Relaxed surfaces of Sr3GeO (Pnma)

Miller indices refer to the conventional cell with roughly a = 7.1 Å, b = 10.1 Å, c = 7.1 Å. A slab's termination, or an adsorbate's site, needn't be the most stable one. Unless it was free, the lattice is the bulk crystal's, which may come from another functional.

A (120) slab (12 Ge, 12 O and 36 Sr atoms), relaxed in r2SCAN+rVV10 with the first 22 atoms held:
60
Lattice="7.1092 0 0 0 17.4177 0 0 0 27.4482" pbc="T T F"
Sr 1.968 6.927 11.536
Sr 5.523 7.582 11.806
Sr 1.968 15.982 12.025
Ge 7.077 10.272 12.617
Sr 3.964 1.492 12.668
O 0 5.804 12.698
Sr 3.146 10.116 12.727
O 0 14.513 12.698
Ge 0.032 1.336 12.778
Sr 5.141 13.043 13.371
Sr 1.586 4.026 13.589
Sr 5.141 4.68 13.859
Sr 1.586 13.08 14.078
Ge 3.586 7.37 14.67
Sr 6.7 16.007 14.721
O 3.555 2.902 14.751
Sr 0.409 7.214 14.781
O 3.555 11.611 14.751
Ge 3.523 15.852 14.831
Sr 5.523 10.141 15.424
Sr 1.968 1.124 15.642
Sr 5.523 1.778 15.912
Sr 6.219 13.343 7.603
Sr 1.107 4.508 7.748
Sr 4.04 6.881 8.703
Sr 3.129 15.598 8.706
Ge 0.04 16.089 8.721
O 7.086 2.882 8.849
O 7.098 11.63 8.801
Ge 0.054 7.214 8.893
Sr 5.27 1.414 9.008
Sr 1.634 9.949 9.238
Sr 5.334 10.386 9.796
Sr 1.571 1.435 9.926
O 3.604 8.614 10.486
O 3.562 17.329 10.516
Ge 3.365 4.178 10.613
Ge 3.721 13.056 10.559
Sr 6.589 4.322 10.687
Sr 0.519 13.014 10.691
Sr 5.522 15.952 11.329
Sr 1.967 10.171 16.119
Sr 3.034 4.384 16.761
Ge 6.92 4.527 16.836
Sr 4.073 13.109 16.757
O 0.007 8.794 16.932
Ge 0.167 13.067 16.89
O 0.05 0.091 16.963
Sr 5.126 7.271 17.522
Sr 1.78 15.737 17.652
Sr 5.189 16.174 18.211
Sr 1.715 7.292 18.44
Ge 3.609 1.491 18.555
O 3.531 5.824 18.599
O 3.543 14.493 18.647
Sr 0.485 1.825 18.745
Ge 3.595 10.034 18.727
Sr 6.684 10.525 18.743
Sr 4.661 4.198 19.7
Sr 2.665 12.78 19.845

A (010) slab (8 Ge, 8 O and 24 Sr atoms), relaxed in r2SCAN+rVV10:
40
Lattice="7.1092 0 0 0 7.1094 0 0 0 35.5198" pbc="T T F"
Sr 3.065 3.662 7.642
Ge 3.342 7.065 8.188
Sr 5.552 1.72 9.601
O 3.602 3.526 10.041
Sr 5.303 5.441 10.034
O 7.055 0.012 10.456
Sr 1.912 1.616 10.487
Sr 1.713 5.385 10.527
Ge 0.049 3.495 12.686
Sr 3.975 3.485 12.659
Sr 6.675 0.148 12.785
Ge 3.508 7 12.793
Sr 1.631 5.183 14.918
Sr 1.936 1.63 14.979
O 3.564 3.546 15.216
O 0.005 0.014 15.296
Sr 5.176 5.482 15.491
Sr 5.481 1.934 15.585
Ge 3.588 0.112 17.757
Sr 3.151 3.517 17.753
Ge 7.076 3.666 17.763
Sr 0.403 7.072 17.767
Sr 5.183 5.489 19.935
Sr 5.488 1.927 20.029
O 3.55 3.569 20.223
O 7.1 7.1 20.304
Sr 1.618 5.184 20.541
Sr 1.924 1.628 20.602
Ge 0.047 3.445 22.727
Sr 3.989 3.702 22.734
Ge 3.505 7.05 22.833
Sr 6.689 7.039 22.861
Sr 1.842 1.83 24.993
Sr 1.643 5.171 25.033
O 3.609 3.567 25.063
Sr 5.361 1.886 25.486
O 7.062 7.081 25.479
Sr 5.111 5.275 25.919
Ge 0.212 3.51 27.332
Sr 0.49 0.107 27.878

A (100) slab (12 Ge, 12 O and 36 Sr atoms), relaxed in r2SCAN+rVV10 with the first 24 atoms held:
60
Lattice="7.1092 0 0 0 10.0599 0 0 0 36.3501" pbc="T T F"
Sr 5.141 0.299 14.431
Sr 5.141 4.731 14.431
Sr 1.586 5.329 14.809
Sr 1.586 9.761 14.809
Ge 7.077 2.515 16.259
Sr 3.964 7.545 16.346
O 3.555 0 16.398
Sr 3.146 2.515 16.449
O 3.555 5.03 16.398
Ge 0.032 7.545 16.537
Sr 5.523 0.299 17.986
Sr 5.523 4.731 17.986
Sr 1.968 5.329 18.364
Sr 1.968 9.761 18.364
Ge 3.586 2.515 19.813
Sr 6.7 7.545 19.901
O 0 0 19.952
Sr 0.409 2.515 20.004
O 0 5.03 19.952
Ge 3.523 7.545 20.091
Sr 5.141 0.299 21.541
Sr 5.141 4.731 21.541
Sr 1.586 5.329 21.919
Sr 1.586 9.761 21.919
Sr 1.255 5.081 7.985
Sr 1.255 10.009 7.985
Sr 3.875 7.545 9.147
Sr 3.484 2.515 9.335
O 3.336 5.08 9.3
O 3.336 10.01 9.3
Ge 0.215 2.515 9.463
Ge 0.12 7.545 9.543
Sr 5.533 0.163 10.763
Sr 5.533 4.867 10.763
Sr 2.017 5.259 11.352
Sr 2.017 9.831 11.352
Ge 3.626 2.515 12.685
Sr 0.323 2.515 12.841
Sr 6.732 7.545 12.834
O 7.084 5.042 12.855
O 7.084 10.048 12.855
Ge 3.557 7.545 12.994
Ge 0.003 2.515 23.356
O 3.529 0.012 23.495
Sr 3.178 2.515 23.516
O 3.529 5.018 23.495
Sr 3.877 7.545 23.509
Ge 0.072 7.545 23.665
Sr 5.572 0.229 24.998
Sr 5.572 4.801 24.998
Sr 1.979 5.193 25.587
Sr 1.979 9.897 25.587
Ge 3.674 2.515 26.807
Ge 3.77 7.545 26.888
Sr 7.039 7.545 27.016
O 6.89 0.05 27.051
O 6.89 4.98 27.051
Sr 0.32 2.515 27.203
Sr 4.81 0.051 28.365
Sr 4.81 4.979 28.365
